Relaxed structures from a DFT study of the reaction B2H6(g) → BH3* + BH3(g) (dissociative adsorption) at two bonded surface atoms (bare Ge and bare Ge) on otherwise H-covered Si(110)

They can include metastable forms and reference structures, such as a clean host or a free molecule. Learned potentials proposed many of the starting structures, and made any amorphous part.

A slab (B2Ge2H28Si58), relaxed in r2SCAN+rVV10 with the first 24 atoms held:
90
Lattice="11.5311 0 0 0 10.8716 0 0 0 27.5" pbc="T T F"
H 0 0.499 6
H 3.844 0.499 6
H 7.687 0.499 6
H 1.922 3.578 6
H 5.766 3.578 6
H 9.609 3.578 6
H 0 5.934 6
H 3.844 5.934 6
H 7.687 5.934 6
H 1.922 9.014 6
H 5.766 9.014 6
H 9.609 9.014 6
Si 0 1.359 7.217
Si 3.844 1.359 7.217
Si 7.687 1.359 7.217
Si 1.922 2.718 7.217
Si 5.766 2.718 7.217
Si 9.609 2.718 7.217
Si 0 6.795 7.217
Si 3.844 6.795 7.217
Si 7.687 6.795 7.217
Si 1.922 8.154 7.217
Si 5.766 8.154 7.217
Si 9.609 8.154 7.217
Si -0.001 -0.001 9.129
Si 3.842 0.004 9.14
Si 1.924 4.073 9.131
Si 5.765 4.084 9.121
Si 9.612 4.079 9.129
Si 0.007 5.436 9.131
Si 3.84 5.437 9.129
Si 7.689 5.436 9.131
Si 1.921 9.516 9.129
Si 5.761 9.514 9.13
Si 9.609 9.512 9.129
Si 7.685 10.868 9.126
Si 0.004 1.356 11.049
Si 7.688 1.358 11.043
Si 5.757 2.709 11.028
Si 9.612 2.713 11.042
Si 3.834 6.803 11.042
Si 7.68 6.796 11.05
Si 9.613 8.141 11.04
Si 3.84 1.347 11.078
Si 1.925 2.716 11.051
Si 0.009 6.793 11.053
Si 1.923 8.174 11.059
Si 5.758 8.156 11.051
Si 5.742 4.114 12.929
Si 7.7 10.832 12.935
Si 0.006 0.005 12.975
Si 1.914 4.049 12.984
Si 9.607 4.074 12.958
Si 0.005 5.426 12.969
Si 3.809 5.445 12.959
Si 7.691 5.432 12.97
Si 1.948 9.542 12.983
Si 5.751 9.516 12.969
Si 9.633 9.496 12.955
Si 3.871 0.06 13.057
Ge 5.582 2.392 14.573
Si 7.699 1.332 14.844
Si 11.52 1.385 14.877
Si 1.949 2.67 14.883
Si 9.591 2.711 14.866
Si 0.006 6.798 14.875
Si 3.839 6.809 14.872
Si 7.688 6.806 14.874
Si 5.766 8.146 14.878
Si 9.616 8.14 14.872
Si 1.919 8.155 14.882
Ge 3.714 1.05 15.334
H 7.639 0.471 16.063
H 11.498 0.502 16.085
H 1.857 3.586 16.066
H 9.559 3.579 16.083
H 5.816 3.89 16.141
H 0.009 5.933 16.094
H 3.837 5.923 16.078
H 7.696 5.935 16.094
H 1.909 9.004 16.112
H 5.774 9.006 16.101
H 9.608 9.019 16.082
B 6.129 3.688 17.294
H 7.246 3.392 17.562
H 5.294 2.827 17.812
H 5.752 4.737 17.978
H 3.787 4.175 18.13
B 4.878 3.884 18.492
H 5.156 3.716 19.634

A slab (B2Ge2H28Si58), relaxed in r2SCAN+rVV10 with the first 24 atoms held:
90
Lattice="11.5311 0 0 0 10.8716 0 0 0 27.5" pbc="T T F"
H 0 0.499 6
H 3.844 0.499 6
H 7.687 0.499 6
H 1.922 3.578 6
H 5.766 3.578 6
H 9.609 3.578 6
H 0 5.934 6
H 3.844 5.934 6
H 7.687 5.934 6
H 1.922 9.014 6
H 5.766 9.014 6
H 9.609 9.014 6
Si 0 1.359 7.217
Si 3.844 1.359 7.217
Si 7.687 1.359 7.217
Si 1.922 2.718 7.217
Si 5.766 2.718 7.217
Si 9.609 2.718 7.217
Si 0 6.795 7.217
Si 3.844 6.795 7.217
Si 7.687 6.795 7.217
Si 1.922 8.154 7.217
Si 5.766 8.154 7.217
Si 9.609 8.154 7.217
Si 3.842 0.002 9.138
Si 1.925 4.071 9.132
Si 5.766 4.086 9.122
Si 9.615 4.079 9.131
Si 0.01 5.437 9.133
Si 3.839 5.437 9.13
Si 7.691 5.434 9.127
Si 1.921 9.515 9.131
Si 5.761 9.513 9.131
Si 9.609 9.511 9.129
Si 7.685 10.867 9.124
Si 11.53 10.87 9.13
Si 0.005 1.354 11.05
Si 7.689 1.356 11.041
Si 5.759 2.708 11.029
Si 9.613 2.712 11.044
Si 3.832 6.801 11.045
Si 7.679 6.791 11.046
Si 9.613 8.136 11.038
Si 5.757 8.151 11.049
Si 3.843 1.349 11.074
Si 1.925 2.716 11.053
Si 0.011 6.793 11.057
Si 1.927 8.179 11.066
Si 5.732 4.106 12.949
Si 7.708 10.822 12.924
Si 0.008 0.009 12.978
Si 3.897 0.058 13.046
Si 1.91 4.049 12.987
Si 9.6 4.069 12.962
Si -0.001 5.424 12.973
Si 3.805 5.444 12.962
Si 7.686 5.426 12.963
Si 1.954 9.549 12.998
Si 5.765 9.502 12.973
Si 9.643 9.491 12.951
Ge 5.545 2.337 14.536
Si 7.67 1.315 14.837
Si 11.498 1.387 14.882
Si 1.927 2.671 14.887
Si 9.559 2.704 14.869
Si 0.009 6.799 14.877
Si 3.843 6.801 14.881
Si 7.697 6.802 14.862
Si 5.771 8.135 14.888
Si 9.62 8.141 14.87
Si 1.926 8.153 14.892
Ge 3.689 1.047 15.351
H 7.618 0.44 16.046
H 11.485 0.499 16.086
H 1.844 3.584 16.072
H 9.519 3.568 16.089
H 0.009 5.934 16.096
H 3.843 5.901 16.076
H 7.726 5.912 16.062
H 1.909 8.998 16.123
H 5.784 9.001 16.104
H 9.606 9.021 16.078
H 6.228 4.316 17.157
H 4.407 3.585 17.7
H 6.137 2.483 18.041
B 5.564 3.523 17.968
H 5.879 6.048 18.179
B 6.454 5.01 18.255
H 7.609 4.947 18.524
H 5.786 4.21 19.063

A slab (B2Ge2H28Si58), relaxed in r2SCAN+rVV10 with the first 24 atoms held:
90
Lattice="11.5311 0 0 0 10.8716 0 0 0 27.5" pbc="T T F"
H 0 0.499 6
H 3.844 0.499 6
H 7.687 0.499 6
H 1.922 3.578 6
H 5.766 3.578 6
H 9.609 3.578 6
H 0 5.934 6
H 3.844 5.934 6
H 7.687 5.934 6
H 1.922 9.014 6
H 5.766 9.014 6
H 9.609 9.014 6
Si 0 1.359 7.217
Si 3.844 1.359 7.217
Si 7.687 1.359 7.217
Si 1.922 2.718 7.217
Si 5.766 2.718 7.217
Si 9.609 2.718 7.217
Si 0 6.795 7.217
Si 3.844 6.795 7.217
Si 7.687 6.795 7.217
Si 1.922 8.154 7.217
Si 5.766 8.154 7.217
Si 9.609 8.154 7.217
Si 7.685 0.006 9.132
Si 1.924 4.081 9.124
Si 5.768 4.074 9.137
Si 9.611 4.078 9.13
Si 0.001 5.438 9.13
Si 3.848 5.435 9.13
Si 7.689 5.433 9.131
Si 1.918 9.514 9.129
Si 5.771 9.512 9.13
Si 9.6 9.512 9.133
Si 3.843 10.862 9.122
Si 11.526 10.869 9.13
Si 3.851 1.368 11.031
Si 11.528 1.364 11.044
Si 1.921 2.719 11.039
Si 3.852 6.799 11.045
Si 11.528 6.812 11.038
Si 5.778 8.147 11.044
Si 1.93 8.158 11.049
Si 7.686 1.361 11.053
Si 5.768 2.726 11.072
Si 9.606 2.724 11.051
Si 7.684 6.771 11.064
Si 9.6 8.155 11.057
Si 1.901 4.127 12.921
Si 3.875 10.835 12.947
Si 0.009 0.007 12.963
Si 7.7 0.025 12.986
Si 5.716 4.023 13.039
Si 9.603 4.073 12.978
Si 3.846 5.444 12.965
Si 7.658 5.404 12.996
Si 11.501 5.463 12.956
Si 1.922 9.519 12.971
Si 5.805 9.501 12.964
Si 9.611 9.521 12.974
Ge 4.057 1.731 14.531
Si 1.936 2.761 14.832
Si 0.044 1.375 14.869
Si 7.688 1.403 14.884
Si 9.641 2.696 14.881
Si 3.84 6.806 14.877
Si 7.686 6.793 14.894
Si 11.528 6.812 14.879
Si 5.767 8.141 14.881
Si 9.603 8.148 14.88
Si 1.922 8.151 14.878
Ge 5.92 3.02 15.328
H 1.989 3.64 16.04
H 0.081 0.514 16.089
H 7.766 0.497 16.074
H 9.649 3.581 16.087
H 0.006 5.926 16.082
H 3.828 5.936 16.089
H 7.701 5.941 16.122
H 1.929 9.036 16.084
H 5.755 9.037 16.08
H 9.597 9.017 16.096
H 4.065 3.892 17.7
H 5.515 5.228 18.238
H 2.614 5.114 18.434
B 4.999 4.21 18.572
B 3.251 4.145 18.699
H 5.632 3.243 18.848
H 2.732 3.129 19.036
H 4.169 4.465 19.573

A slab (BGe2H25Si58), relaxed in r2SCAN+rVV10 with the first 24 atoms held:
86
Lattice="11.5311 0 0 0 10.8716 0 0 0 27.5" pbc="T T F"
H 0 0.499 6
H 3.844 0.499 6
H 7.687 0.499 6
H 1.922 3.578 6
H 5.766 3.578 6
H 9.609 3.578 6
H 0 5.934 6
H 3.844 5.934 6
H 7.687 5.934 6
H 1.922 9.014 6
H 5.766 9.014 6
H 9.609 9.014 6
Si 0 1.359 7.217
Si 3.844 1.359 7.217
Si 7.687 1.359 7.217
Si 1.922 2.718 7.217
Si 5.766 2.718 7.217
Si 9.609 2.718 7.217
Si 0 6.795 7.217
Si 3.844 6.795 7.217
Si 7.687 6.795 7.217
Si 1.922 8.154 7.217
Si 5.766 8.154 7.217
Si 9.609 8.154 7.217
Si 7.685 0.006 9.133
Si 1.925 4.083 9.124
Si 5.767 4.075 9.139
Si 9.609 4.078 9.129
Si 3.848 5.436 9.132
Si 7.688 5.434 9.131
Si 11.53 5.435 9.128
Si 1.919 9.513 9.128
Si 5.771 9.51 9.132
Si 9.602 9.512 9.132
Si 3.845 10.862 9.119
Si 11.527 10.87 9.13
Si 3.851 1.374 11.021
Si 11.528 1.37 11.04
Si 1.921 2.723 11.042
Si 11.527 6.801 11.041
Si 1.924 8.149 11.042
Si 5.776 8.146 11.048
Si 7.687 1.364 11.054
Si 5.77 2.73 11.078
Si 9.606 2.727 11.052
Si 3.85 6.794 11.053
Si 7.685 6.774 11.061
Si 9.602 8.153 11.054
Si 1.913 4.114 12.936
Si 3.86 10.817 12.915
Si 0.005 0.015 12.955
Si 7.694 0.022 12.98
Si 5.733 4.045 13.038
Si 9.605 4.076 12.981
Si 3.848 5.448 12.985
Si 7.672 5.422 13
Si 11.51 5.457 12.967
Si 1.907 9.511 12.957
Si 5.801 9.494 12.972
Si 9.612 9.528 12.963
Ge 3.967 1.653 14.545
Si 0.019 1.366 14.873
Si 7.711 1.371 14.899
Si 9.632 2.706 14.89
Si 1.901 2.755 14.867
Si 0.002 6.823 14.88
Si 3.839 6.811 14.9
Si 7.707 6.812 14.898
Si 5.771 8.139 14.897
Si 1.927 8.161 14.874
Si 9.615 8.169 14.871
Ge 5.889 2.894 15.251
H 0.049 0.499 16.088
H 7.781 0.469 16.089
H 1.973 3.63 16.07
H 9.642 3.584 16.099
H 0.002 5.944 16.088
H 3.804 5.941 16.108
H 7.767 5.958 16.114
H 5.761 9.049 16.083
H 9.617 9.043 16.083
H 1.924 9.062 16.068
B 5.565 3.803 17.126
H 6.079 4.89 17.097
H 4.362 3.802 17.23
H 6.14 2.973 17.795

A slab (BGe2H25Si58), relaxed in r2SCAN+rVV10 with the first 24 atoms held:
86
Lattice="11.5311 0 0 0 10.8716 0 0 0 27.5" pbc="T T F"
H 0 0.499 6
H 3.844 0.499 6
H 7.687 0.499 6
H 1.922 3.578 6
H 5.766 3.578 6
H 9.609 3.578 6
H 0 5.934 6
H 3.844 5.934 6
H 7.687 5.934 6
H 1.922 9.014 6
H 5.766 9.014 6
H 9.609 9.014 6
Si 0 1.359 7.217
Si 3.844 1.359 7.217
Si 7.687 1.359 7.217
Si 1.922 2.718 7.217
Si 5.766 2.718 7.217
Si 9.609 2.718 7.217
Si 0 6.795 7.217
Si 3.844 6.795 7.217
Si 7.687 6.795 7.217
Si 1.922 8.154 7.217
Si 5.766 8.154 7.217
Si 9.609 8.154 7.217
Si 0 -0.001 9.129
Si 3.842 0.002 9.139
Si 1.924 4.071 9.133
Si 5.764 4.087 9.119
Si 9.613 4.078 9.13
Si 0.007 5.437 9.132
Si 3.838 5.438 9.131
Si 7.691 5.436 9.128
Si 1.921 9.515 9.131
Si 5.761 9.512 9.132
Si 9.61 9.513 9.128
Si 7.685 10.866 9.124
Si 7.688 1.354 11.042
Si 5.758 2.703 11.021
Si 9.612 2.708 11.04
Si 3.834 6.802 11.047
Si 7.685 6.799 11.042
Si 9.613 8.148 11.041
Si 0.003 1.349 11.052
Si 3.839 1.347 11.078
Si 1.922 2.712 11.054
Si 0.007 6.796 11.054
Si 1.925 8.175 11.061
Si 5.759 8.155 11.053
Si 5.749 4.13 12.914
Si 7.696 10.834 12.936
Si 0.004 0.001 12.981
Si 3.876 0.033 13.039
Si 1.915 4.055 12.979
Si 9.605 4.063 12.955
Si 7.702 5.437 12.957
Si 11.528 5.421 12.963
Si 3.808 5.453 12.971
Si 1.938 9.527 13
Si 5.761 9.5 12.985
Si 9.63 9.491 12.967
Ge 5.642 2.423 14.545
Si 7.708 1.322 14.867
Si 11.508 1.371 14.89
Si 1.897 2.707 14.9
Si 9.59 2.711 14.872
Si 3.838 6.806 14.894
Si 7.682 6.788 14.874
Si 11.525 6.781 14.872
Si 1.904 8.136 14.897
Si 5.769 8.136 14.899
Si 9.607 8.125 14.88
Ge 3.72 1.185 15.254
H 7.637 0.447 16.07
H 11.497 0.493 16.099
H 1.825 3.61 16.089
H 9.56 3.578 16.088
H 3.848 5.897 16.082
H 7.686 5.887 16.069
H 11.524 5.906 16.083
H 1.85 8.99 16.115
H 5.798 9.005 16.109
H 9.607 9.004 16.088
B 4.051 0.289 17.133
H 3.477 10.104 17.136
H 5.255 0.227 17.206
H 3.54 1.16 17.801

A slab (BGe2H25Si58), relaxed in r2SCAN+rVV10 with the first 24 atoms held:
86
Lattice="11.5311 0 0 0 10.8716 0 0 0 27.5" pbc="T T F"
H 0 0.499 6
H 3.844 0.499 6
H 7.687 0.499 6
H 1.922 3.578 6
H 5.766 3.578 6
H 9.609 3.578 6
H 0 5.934 6
H 3.844 5.934 6
H 7.687 5.934 6
H 1.922 9.014 6
H 5.766 9.014 6
H 9.609 9.014 6
Si 0 1.359 7.217
Si 3.844 1.359 7.217
Si 7.687 1.359 7.217
Si 1.922 2.718 7.217
Si 5.766 2.718 7.217
Si 9.609 2.718 7.217
Si 0 6.795 7.217
Si 3.844 6.795 7.217
Si 7.687 6.795 7.217
Si 1.922 8.154 7.217
Si 5.766 8.154 7.217
Si 9.609 8.154 7.217
Si 3.842 0.001 9.137
Si 1.924 4.072 9.133
Si 5.764 4.087 9.12
Si 9.613 4.078 9.129
Si 0.007 5.437 9.131
Si 3.838 5.439 9.133
Si 7.69 5.435 9.127
Si 1.922 9.513 9.131
Si 5.761 9.512 9.132
Si 9.61 9.514 9.129
Si 0.001 10.87 9.129
Si 7.684 10.866 9.125
Si 7.687 1.354 11.042
Si 5.756 2.703 11.022
Si 9.613 2.704 11.038
Si 7.684 6.797 11.042
Si 9.612 8.147 11.04
Si 0.005 1.35 11.052
Si 3.839 1.346 11.074
Si 1.924 2.715 11.054
Si 0.006 6.795 11.052
Si 3.834 6.802 11.051
Si 1.924 8.173 11.062
Si 5.759 8.155 11.053
Si 5.745 4.129 12.919
Si 7.696 10.835 12.937
Si 0.004 0.002 12.98
Si 3.873 0.029 13.031
Si 1.916 4.061 12.979
Si 9.606 4.056 12.952
Si 7.703 5.428 12.952
Si 11.526 5.419 12.959
Si 3.81 5.462 12.982
Si 1.935 9.525 13.002
Si 5.762 9.501 12.985
Si 9.63 9.491 12.967
Ge 5.639 2.418 14.55
Si 7.707 1.322 14.869
Si 11.51 1.37 14.89
Si 1.896 2.71 14.895
Si 9.592 2.708 14.873
Si 3.841 6.823 14.91
Si 7.688 6.778 14.864
Si 11.527 6.776 14.866
Si 1.897 8.141 14.904
Si 5.786 8.137 14.899
Si 9.609 8.12 14.876
Ge 3.71 1.178 15.239
H 7.63 0.449 16.074
H 11.502 0.492 16.098
H 1.829 3.607 16.089
H 9.562 3.579 16.086
H 3.851 5.91 16.094
H 7.69 5.881 16.061
H 11.522 5.902 16.078
H 1.807 8.995 16.118
H 5.866 9.003 16.106
H 9.604 8.995 16.087
H 3.794 9.853 16.828
B 3.901 0.154 17.071
H 4.992 0.499 17.457
H 2.961 0.641 17.658

A slab (BGe2H25Si58), relaxed in r2SCAN+rVV10 with the first 24 atoms held:
86
Lattice="11.5311 0 0 0 10.8716 0 0 0 27.5" pbc="T T F"
H 0 0.499 6
H 3.844 0.499 6
H 7.687 0.499 6
H 1.922 3.578 6
H 5.766 3.578 6
H 9.609 3.578 6
H 0 5.934 6
H 3.844 5.934 6
H 7.687 5.934 6
H 1.922 9.014 6
H 5.766 9.014 6
H 9.609 9.014 6
Si 0 1.359 7.217
Si 3.844 1.359 7.217
Si 7.687 1.359 7.217
Si 1.922 2.718 7.217
Si 5.766 2.718 7.217
Si 9.609 2.718 7.217
Si 0 6.795 7.217
Si 3.844 6.795 7.217
Si 7.687 6.795 7.217
Si 1.922 8.154 7.217
Si 5.766 8.154 7.217
Si 9.609 8.154 7.217
Si 3.846 0.004 9.136
Si 7.681 0.009 9.128
Si 11.529 0 9.128
Si 1.928 4.074 9.124
Si 9.609 4.075 9.128
Si 0.002 5.428 9.123
Si 3.849 5.431 9.128
Si 7.686 5.428 9.128
Si 1.923 9.518 9.13
Si 5.767 9.516 9.128
Si 9.602 9.523 9.124
Si 5.765 4.065 9.152
Si 7.682 1.365 11.049
Si 11.529 1.362 11.044
Si 1.922 2.716 11.041
Si 9.606 2.721 11.049
Si 3.849 6.796 11.041
Si 7.694 6.786 11.044
Si 11.521 6.806 11.021
Si 1.922 8.146 11.038
Si 5.775 8.142 11.035
Si 9.608 8.157 11.032
Si 3.849 1.353 11.072
Si 5.762 2.731 11.109
Si 1.882 4.138 12.91
Si 11.492 5.471 12.943
Si 7.713 10.86 12.948
Si 5.737 4.103 13.047
Si 9.596 4.079 12.969
Si 7.674 5.444 12.978
Si 3.825 5.461 12.974
Si 1.91 9.483 12.971
Si 5.811 9.475 12.966
Si 9.626 9.502 12.956
Si 3.866 10.776 12.951
Si 0.012 10.87 12.958
Ge 3.909 1.591 14.62
Si 7.718 1.336 14.847
Si 1.878 2.799 14.808
Si 0.03 1.374 14.859
Si 9.626 2.687 14.863
Si 3.835 6.81 14.895
Si 7.697 6.802 14.895
Si 11.52 6.801 14.879
Si 1.91 8.141 14.896
Si 5.771 8.135 14.894
Si 9.61 8.155 14.881
Ge 5.937 2.898 15.123
H 7.759 0.449 16.049
H 1.933 3.648 16.032
H 0.077 0.524 16.087
H 9.611 3.55 16.084
H 3.838 5.92 16.096
H 7.716 5.922 16.103
H 11.513 5.902 16.073
H 1.9 9.041 16.09
H 5.761 9.043 16.083
H 9.617 9.042 16.084
H 3.984 1.003 16.245
B 4.754 2.038 16.707
H 5.571 1.383 17.284
H 3.985 2.765 17.252

A slab (BGe2H25Si58), relaxed in r2SCAN+rVV10 with the first 24 atoms held:
86
Lattice="11.5311 0 0 0 10.8716 0 0 0 27.5" pbc="T T F"
H 0 0.499 6
H 3.844 0.499 6
H 7.687 0.499 6
H 1.922 3.578 6
H 5.766 3.578 6
H 9.609 3.578 6
H 0 5.934 6
H 3.844 5.934 6
H 7.687 5.934 6
H 1.922 9.014 6
H 5.766 9.014 6
H 9.609 9.014 6
Si 0 1.359 7.217
Si 3.844 1.359 7.217
Si 7.687 1.359 7.217
Si 1.922 2.718 7.217
Si 5.766 2.718 7.217
Si 9.609 2.718 7.217
Si 0 6.795 7.217
Si 3.844 6.795 7.217
Si 7.687 6.795 7.217
Si 1.922 8.154 7.217
Si 5.766 8.154 7.217
Si 9.609 8.154 7.217
Si 0 0.002 9.128
Si 7.681 0.003 9.124
Si 1.928 4.068 9.128
Si 5.763 4.073 9.136
Si 9.611 4.077 9.128
Si 0.007 5.426 9.124
Si 3.843 5.433 9.128
Si 7.687 5.431 9.13
Si 1.923 9.521 9.128
Si 5.76 9.518 9.128
Si 9.607 9.521 9.122
Si 3.844 0.012 9.152
Si 0.004 1.356 11.049
Si 7.687 1.361 11.041
Si 1.927 2.712 11.049
Si 9.611 2.715 11.044
Si 0.001 6.791 11.031
Si 3.834 6.806 11.035
Si 7.687 6.803 11.038
Si 9.619 8.143 11.021
Si 1.915 8.162 11.044
Si 5.76 8.153 11.041
Si 3.847 1.346 11.109
Si 5.76 2.724 11.073
Si 1.896 4.09 12.947
Si 9.648 9.478 12.943
Si 7.727 10.811 12.91
Si 9.597 4.079 12.958
Si 5.744 4.174 12.952
Si 11.515 5.447 12.956
Si 3.799 5.473 12.966
Si 7.699 5.466 12.971
Si 1.935 9.504 12.978
Si 5.785 9.487 12.974
Si 3.872 10.845 13.046
Si 0.014 10.87 12.969
Ge 5.701 2.486 14.62
Si 7.732 1.278 14.808
Si 1.892 2.742 14.846
Si 11.515 1.39 14.863
Si 9.581 2.704 14.859
Si -0.001 6.794 14.881
Si 3.838 6.814 14.893
Si 7.7 6.809 14.896
Si 1.912 8.147 14.896
Si 5.774 8.14 14.896
Si 9.621 8.148 14.879
Ge 3.675 1.182 15.118
H 7.677 0.43 16.032
H 1.853 3.627 16.049
H -0.001 0.528 16.084
H 9.534 3.554 16.087
H 3.848 5.907 16.083
H 7.71 5.909 16.09
H 11.523 5.907 16.084
H 1.893 9.028 16.103
H 5.771 9.031 16.096
H 9.629 9.047 16.073
H 5.621 3.07 16.247
B 4.853 2.032 16.707
H 5.624 1.305 17.249
H 4.037 2.686 17.286

A slab (BGe2H25Si58), relaxed in r2SCAN+rVV10 with the first 24 atoms held:
86
Lattice="11.5311 0 0 0 10.8716 0 0 0 27.5" pbc="T T F"
H 0 0.499 6
H 3.844 0.499 6
H 7.687 0.499 6
H 1.922 3.578 6
H 5.766 3.578 6
H 9.609 3.578 6
H 0 5.934 6
H 3.844 5.934 6
H 7.687 5.934 6
H 1.922 9.014 6
H 5.766 9.014 6
H 9.609 9.014 6
Si 0 1.359 7.217
Si 3.844 1.359 7.217
Si 7.687 1.359 7.217
Si 1.922 2.718 7.217
Si 5.766 2.718 7.217
Si 9.609 2.718 7.217
Si 0 6.795 7.217
Si 3.844 6.795 7.217
Si 7.687 6.795 7.217
Si 1.922 8.154 7.217
Si 5.766 8.154 7.217
Si 9.609 8.154 7.217
Si 7.685 0.006 9.133
Si 11.527 -0.001 9.13
Si 1.925 4.083 9.124
Si 5.767 4.075 9.139
Si 9.609 4.078 9.129
Si 3.848 5.437 9.132
Si 7.688 5.434 9.131
Si 11.53 5.435 9.128
Si 1.919 9.513 9.128
Si 5.771 9.51 9.132
Si 9.603 9.512 9.132
Si 3.845 10.862 9.119
Si 3.851 1.374 11.021
Si 11.528 1.37 11.04
Si 1.921 2.723 11.041
Si 11.528 6.801 11.041
Si 1.925 8.15 11.042
Si 5.776 8.146 11.048
Si 7.687 1.364 11.054
Si 5.77 2.73 11.079
Si 9.606 2.728 11.053
Si 3.85 6.794 11.053
Si 7.685 6.775 11.061
Si 9.603 8.153 11.053
Si 1.915 4.114 12.936
Si 3.86 10.818 12.915
Si 0.005 0.015 12.954
Si 7.694 0.022 12.98
Si 5.735 4.046 13.038
Si 9.605 4.076 12.981
Si 3.849 5.449 12.985
Si 7.672 5.423 13.001
Si 11.512 5.457 12.967
Si 1.906 9.511 12.957
Si 5.8 9.495 12.972
Si 9.612 9.528 12.963
Ge 3.966 1.649 14.551
Si 0.019 1.366 14.873
Si 7.713 1.37 14.9
Si 9.633 2.706 14.89
Si 1.902 2.754 14.868
Si 0.002 6.824 14.879
Si 3.839 6.812 14.899
Si 7.707 6.814 14.898
Si 5.771 8.141 14.897
Si 1.927 8.162 14.874
Si 9.616 8.169 14.871
Ge 5.889 2.892 15.249
H 0.049 0.498 16.087
H 7.783 0.469 16.089
H 1.971 3.63 16.071
H 9.643 3.584 16.099
H 0.001 5.945 16.088
H 3.805 5.942 16.108
H 7.765 5.959 16.115
H 5.761 9.05 16.084
H 9.619 9.043 16.082
H 1.924 9.062 16.068
B 5.557 3.803 17.121
H 6.102 4.874 17.106
H 4.352 3.834 17.202
H 6.096 2.958 17.8
